Relaxed surfaces of Co3Al4 (R-3m)

Miller indices refer to the conventional cell with roughly a = 4.0 Å, c = 19.4 Å. A slab's termination, or an adsorbate's site, needn't be the most stable one. Unless it was free, the lattice is the bulk crystal's, which may come from another functional.

A (01-12) slab (32 Al and 24 Co atoms, net moment 5.6 μB), relaxed in r2SCAN:
56
Lattice="6.811 0 0 0 8.0054 0 0 0 27.0632" pbc="T T F"
Co 0.004 0 7.344
Al 2.469 0 7.829
Al 5.471 2.114 7.753
Al 5.471 5.892 7.753
Al 2.322 4.003 7.989
Co 0.997 1.922 8.545
Co 0.997 6.083 8.545
Co 4.725 0 8.603
Co 4.555 4.003 8.745
Al 3.329 1.961 9.419
Al 0.058 4.003 9.422
Al 3.329 6.044 9.419
Al 0.116 0 9.677
Co 5.65 2.02 10.28
Co 5.65 5.986 10.28
Al 4.425 0 11.015
Al 1.15 2.024 11.102
Al 4.394 4.003 11.077
Al 1.15 5.981 11.102
Co 6.665 0 11.949
Co 3.433 1.988 11.911
Co 6.676 4.003 11.856
Co 3.433 6.017 11.911
Al 2.142 0 12.679
Al 2.141 4.003 12.668
Al 5.701 2.012 12.764
Al 5.701 5.993 12.764
Co 4.463 0 13.523
Co 4.454 4.003 13.54
Al 3.216 1.99 14.299
Al 3.216 6.015 14.299
Al 6.776 0 14.395
Al 6.775 4.003 14.385
Co 2.252 4.003 15.115
Co 2.242 0 15.207
Co 5.484 2.014 15.153
Co 5.484 5.991 15.153
Al 4.524 0 15.986
Al 0.957 1.979 15.961
Al 4.492 4.003 16.048
Al 0.957 6.027 15.961
Co 3.267 1.983 16.783
Co 3.267 6.022 16.783
Al 1.99 4.003 17.386
Al 2.049 0 17.641
Al 5.589 2.041 17.644
Al 5.589 5.964 17.644
Co 4.362 0 18.319
Co 1.109 2.081 18.519
Co 4.192 4.003 18.46
Co 1.109 5.925 18.519
Al 6.595 0 19.074
Al 6.448 4.003 19.235
Al 3.447 1.889 19.311
Al 3.447 6.117 19.311
Co 2.102 4.003 19.72

A (11-20) slab (24 Al and 18 Co atoms), relaxed in r2SCAN:
42
Lattice="6.811 0 0 -2.3523 6.5216 0 0 0 24.0267" pbc="T T F"
Al 5.56 0.667 6.967
Co 0.934 1.694 7.011
Co 3.525 4.828 7.011
Al -1.101 5.855 6.967
Al 3.252 2.379 7.055
Co -1.176 3.261 7.068
Al 1.207 4.142 7.055
Co 0 0 9.03
Al 2.314 0.827 9.014
Co 4.618 1.668 8.954
Co -0.159 4.854 8.954
Al 2.144 5.695 9.014
Al 0.109 2.464 9.067
Al 4.35 4.058 9.067
Al 5.565 0.79 11.003
Co 1.044 1.584 11.036
Al 3.307 2.426 11.006
Co -1.176 3.261 11.007
Al 1.152 4.095 11.006
Co 3.414 4.938 11.036
Al -1.107 5.731 11.003
Co 0 0 13.02
Al 2.328 0.835 13.02
Co 4.59 1.677 12.991
Al 0.069 2.471 13.024
Al 4.39 4.051 13.024
Co -0.131 4.844 12.991
Al 2.131 5.687 13.02
Al 5.526 0.797 14.959
Al 3.32 2.434 15.013
Co -1.176 3.261 14.998
Al 1.139 4.088 15.013
Al -1.067 5.725 14.959
Co 1.017 1.593 15.074
Co 3.442 4.929 15.074
Co 0 0 16.958
Al 2.384 0.881 16.972
Co 4.701 1.567 17.015
Co -0.243 4.954 17.015
Al 2.075 5.64 16.972
Al 0.075 2.594 17.06
Al 4.383 3.927 17.06
